Relaxed structures: P213 FeSi(110) on P21/c As2Se3(010)

2 cells of FeSi(110) on 1 of As2Se3(010), with [001] along [100]; the film is strained by −1.8% and −2.8% in the plane and +1.7% along its normal. The learned potential PET-MAD placed the film on the substrate, for up to three pairs of terminations. DFT then relaxed up to 6 Å on each side of the interface, with the rest of the substrate held and the rest of the film rigid, and the same atoms of each slab alone.

The interface (20 As, 64 Fe, 30 Se and 64 Si atoms), relaxed in r2SCAN+rVV10:
178
Lattice="4.3063 0 0 -0.1093 12.1222 0 0 0 64" pbc="T T F"
Se 2.314 10.37 7.232
Se 2.379 4.961 7.388
As 3.853 12.05 8.082
As 3.94 3.297 8.224
Se 0.331 7.639 8.281
Se 2.532 1.573 9.221
As 1.745 9.346 9.316
As 1.745 6.024 9.434
Se 0.171 11.004 10.14
Se 0.216 4.325 10.316
Se 4.123 7.921 12.216
Se 4.177 1.185 12.501
As 2.615 6.195 13.064
As 2.608 2.859 13.282
Se 1.805 10.65 13.329
Se 4.013 4.589 14.289
As 0.4 8.92 14.335
As 0.517 0.134 14.554
Se 1.97 7.246 15.117
Se 2.025 1.86 15.401
Se 2.172 10.262 17.207
Se 2.227 4.877 17.492
As 3.68 11.988 18.055
As 3.797 3.203 18.273
Se 0.184 7.533 18.32
Se 2.391 1.472 19.28
As 1.589 9.264 19.326
As 1.582 5.927 19.545
Se 0.02 10.938 20.108
Se 0.074 4.201 20.392
Se 4.123 7.921 22.198
Se 4.177 1.185 22.483
As 2.615 6.195 23.046
As 2.608 2.859 23.264
Se 1.805 10.65 23.311
Se 4.013 4.589 24.271
As 0.4 8.92 24.317
As 0.517 0.134 24.536
Se 1.97 7.246 25.099
Se 2.025 1.86 25.383
As 3.93 3.408 27.432
Se 3.466 10.358 27.555
As 0.803 0.008 27.931
Se 2.107 4.617 28.199
Se 1.622 7.977 28.738
Se 3.542 1.534 28.894
As 3.051 9.489 29.782
As 1.07 6.398 30.476
Se 1.177 11.2 30.897
Se 0.056 3.639 31.287
Si 4.136 1.279 31.967
Si 3.967 7.566 32.007
Fe 2.044 0.62 32.51
Fe 1.91 6.841 32.56
Si 3.124 5.014 32.679
Si 3.223 10.955 32.694
Fe 1.011 10.499 33.248
Fe 0.999 4.438 33.309
Fe 3.216 2.873 33.396
Fe 3.131 8.936 33.513
Si 1.165 2.326 34.046
Fe 4.191 0.512 34.15
Si 1.038 8.427 34.086
Fe 4.091 6.589 34.153
Si 1.872 5.946 34.74
Si 1.858 11.991 34.708
Si 4.059 4.382 35.132
Si 4.029 10.443 35.141
Si 3.308 1.936 35.673
Fe 1.985 3.717 35.703
Si 3.233 8.009 35.699
Fe 1.923 9.801 35.732
Fe 1.063 1.377 36.413
Fe 0.993 7.439 36.421
Fe 3.163 5.913 36.583
Fe 3.115 11.978 36.578
Fe 4.141 3.557 37.288
Si 1.104 5.361 37.288
Fe 4.086 9.621 37.299
Si 1.05 11.427 37.288
Si 1.922 2.891 37.859
Si 1.867 8.952 37.859
Si 4.093 1.369 38.278
Si 4.038 7.431 38.278
Si 3.264 4.961 38.847
Si 3.209 11.022 38.847
Fe 2.016 0.696 38.861
Fe 1.961 6.757 38.861
Fe 1.025 4.404 39.57
Fe 0.97 10.465 39.57
Fe 3.194 2.883 39.727
Fe 3.139 8.944 39.727
Fe 4.166 0.529 40.437
Si 1.135 2.329 40.447
Fe 4.112 6.59 40.437
Si 1.08 8.39 40.447
Si 1.895 5.922 41.023
Si 1.84 11.983 41.023
Si 4.066 4.4 41.443
Si 4.011 10.461 41.443
Si 3.291 1.931 42.012
Fe 1.988 3.726 42.026
Si 3.237 7.992 42.012
Fe 1.934 9.787 42.026
Fe 1.052 1.373 42.734
Fe 0.998 7.434 42.734
Fe 3.167 5.914 42.892
Fe 3.112 11.975 42.892
Fe 4.139 3.559 43.601
Si 1.107 5.36 43.612
Fe 4.084 9.62 43.601
Si 1.053 11.421 43.612
Si 1.922 2.891 44.187
Si 1.867 8.952 44.187
Si 4.093 1.369 44.607
Si 4.038 7.431 44.607
Fe 2.016 0.696 45.19
Si 3.264 4.961 45.176
Fe 1.961 6.757 45.19
Si 3.209 11.022 45.176
Fe 1.025 4.404 45.899
Fe 0.97 10.465 45.899
Fe 3.194 2.883 46.056
Fe 3.139 8.944 46.056
Fe 4.166 0.529 46.766
Si 1.135 2.329 46.776
Fe 4.112 6.59 46.766
Si 1.08 8.39 46.776
Si 1.895 5.922 47.352
Si 1.84 11.983 47.352
Si 4.066 4.4 47.771
Si 4.011 10.461 47.771
Si 3.291 1.931 48.34
Si 3.237 7.992 48.34
Fe 1.988 3.726 48.354
Fe 1.934 9.787 48.354
Fe 1.052 1.373 49.063
Fe 0.998 7.434 49.063
Fe 3.167 5.914 49.221
Fe 3.112 11.975 49.221
Fe 4.139 3.559 49.93
Si 1.107 5.36 49.94
Fe 4.084 9.62 49.93
Si 1.053 11.421 49.94
Si 1.922 2.891 50.516
Si 1.867 8.952 50.516
Si 4.093 1.369 50.935
Si 4.038 7.431 50.935
Fe 2.012 0.699 51.513
Si 3.26 4.961 51.496
Fe 1.957 6.76 51.513
Si 3.205 11.022 51.496
Fe 1.03 4.413 52.198
Fe 0.976 10.474 52.198
Fe 3.197 2.88 52.373
Fe 3.143 8.941 52.373
Fe 4.152 0.527 53.078
Si 1.131 2.318 53.089
Fe 4.097 6.588 53.078
Si 1.076 8.38 53.089
Si 1.896 5.946 53.678
Si 1.841 12.007 53.678
Si 4.077 4.384 54.052
Si 4.022 10.445 54.052
Fe 1.996 3.752 54.59
Fe 1.941 9.813 54.59
Si 3.272 1.899 54.761
Si 3.218 7.96 54.761
Fe 1.072 1.402 55.329
Fe 1.018 7.463 55.329
Fe 3.202 5.845 55.51
Fe 3.147 11.906 55.51
Fe 4.121 3.528 56.168
Si 1.076 5.371 56.192
Fe 4.067 9.589 56.168
Si 1.022 11.432 56.192
Si 1.969 2.995 56.754
Si 1.914 9.056 56.754

The strained slab of P213 FeSi(110) alone (64 Fe and 64 Si atoms), relaxed in r2SCAN+rVV10:
128
Lattice="4.3063 0 0 -0.1093 12.1222 0 0 0 38.4" pbc="T T F"
Si 4.18 1.184 6.803
Si 4.125 7.246 6.803
Fe 2.018 0.697 7.423
Si 3.248 4.924 7.366
Fe 1.963 6.757 7.423
Si 3.193 10.985 7.366
Fe 1.065 4.436 8.082
Fe 1.011 10.497 8.082
Fe 3.215 2.827 8.242
Fe 3.16 8.889 8.242
Si 1.108 2.329 8.834
Si 1.053 8.39 8.834
Fe 4.185 0.486 9.012
Fe 4.13 6.547 9.012
Si 1.916 5.918 9.541
Si 1.862 11.979 9.541
Si 4.071 4.365 9.911
Si 4.017 10.426 9.911
Si 3.307 1.924 10.496
Fe 1.986 3.702 10.508
Si 3.252 7.985 10.496
Fe 1.931 9.763 10.508
Fe 1.07 1.357 11.228
Fe 1.015 7.418 11.228
Fe 3.18 5.885 11.398
Fe 3.125 11.946 11.398
Fe 4.151 3.535 12.092
Si 1.113 5.339 12.09
Fe 4.097 9.596 12.092
Si 1.059 11.4 12.09
Si 1.934 2.868 12.664
Si 1.88 8.929 12.664
Si 4.105 1.346 13.083
Si 4.051 7.407 13.083
Fe 2.028 0.672 13.666
Si 3.276 4.938 13.652
Fe 1.973 6.733 13.666
Si 3.221 10.999 13.652
Fe 1.037 4.381 14.375
Fe 0.983 10.442 14.375
Fe 3.206 2.86 14.533
Fe 3.152 8.921 14.533
Fe 4.178 0.505 15.242
Fe 4.124 6.567 15.242
Si 1.147 2.306 15.252
Si 1.092 8.367 15.252
Si 1.907 5.898 15.828
Si 1.852 11.96 15.828
Si 4.078 4.377 16.247
Si 4.023 10.438 16.247
Si 3.303 1.907 16.817
Fe 2 3.703 16.831
Si 3.249 7.969 16.817
Fe 1.946 9.764 16.831
Fe 1.065 1.35 17.54
Fe 1.01 7.411 17.54
Fe 3.179 5.89 17.697
Fe 3.124 11.952 17.697
Fe 4.151 3.536 18.406
Si 1.119 5.336 18.417
Fe 4.096 9.597 18.406
Si 1.065 11.398 18.417
Si 1.934 2.868 18.992
Si 1.88 8.929 18.992
Si 4.105 1.346 19.412
Si 4.051 7.407 19.412
Fe 2.028 0.672 19.995
Si 3.276 4.938 19.981
Fe 1.973 6.733 19.995
Si 3.221 10.999 19.981
Fe 1.037 4.381 20.704
Fe 0.983 10.442 20.704
Fe 3.206 2.86 20.861
Fe 3.152 8.921 20.861
Fe 4.178 0.505 21.571
Si 1.147 2.306 21.581
Fe 4.124 6.567 21.571
Si 1.092 8.367 21.581
Si 1.907 5.898 22.157
Si 1.852 11.96 22.157
Si 4.078 4.377 22.576
Si 4.023 10.438 22.576
Si 3.303 1.907 23.146
Si 3.249 7.969 23.146
Fe 2 3.703 23.159
Fe 1.946 9.764 23.159
Fe 1.065 1.35 23.868
Fe 1.01 7.411 23.868
Fe 3.179 5.89 24.026
Fe 3.124 11.952 24.026
Fe 4.151 3.536 24.735
Si 1.119 5.336 24.745
Fe 4.096 9.597 24.735
Si 1.065 11.398 24.745
Si 1.934 2.868 25.321
Si 1.88 8.929 25.321
Si 4.105 1.346 25.741
Si 4.051 7.407 25.741
Fe 2.024 0.675 26.318
Si 3.272 4.938 26.301
Fe 1.969 6.737 26.318
Si 3.217 10.999 26.301
Fe 1.042 4.39 27.003
Fe 0.988 10.451 27.003
Fe 3.21 2.857 27.178
Fe 3.155 8.918 27.178
Fe 4.164 0.503 27.883
Si 1.143 2.295 27.894
Fe 4.11 6.565 27.883
Si 1.089 8.356 27.894
Si 1.908 5.923 28.484
Si 1.853 11.984 28.484
Si 4.089 4.361 28.857
Si 4.034 10.422 28.857
Fe 2.008 3.729 29.395
Fe 1.954 9.79 29.395
Si 3.285 1.876 29.566
Si 3.23 7.937 29.566
Fe 1.084 1.379 30.134
Fe 1.03 7.44 30.134
Fe 3.214 5.822 30.316
Fe 3.16 11.883 30.316
Fe 4.134 3.504 30.973
Si 1.088 5.348 30.997
Fe 4.079 9.566 30.973
Si 1.034 11.409 30.997
Si 1.981 2.971 31.559
Si 1.926 9.032 31.559
